Relaxed crystal structures

Sc5Ga3 (P63/mcm), relaxed in PBEsol:
{"group": "P6_3/mcm", "cell": {"a": 8.013, "c": 5.857}, "sites": [["Sc", "4d", "1/3", "2/3", 0], ["Sc", "6g", 0.2416, 0, 0.25], ["Ga", "6g", 0.6006, 0, 0.25]]}
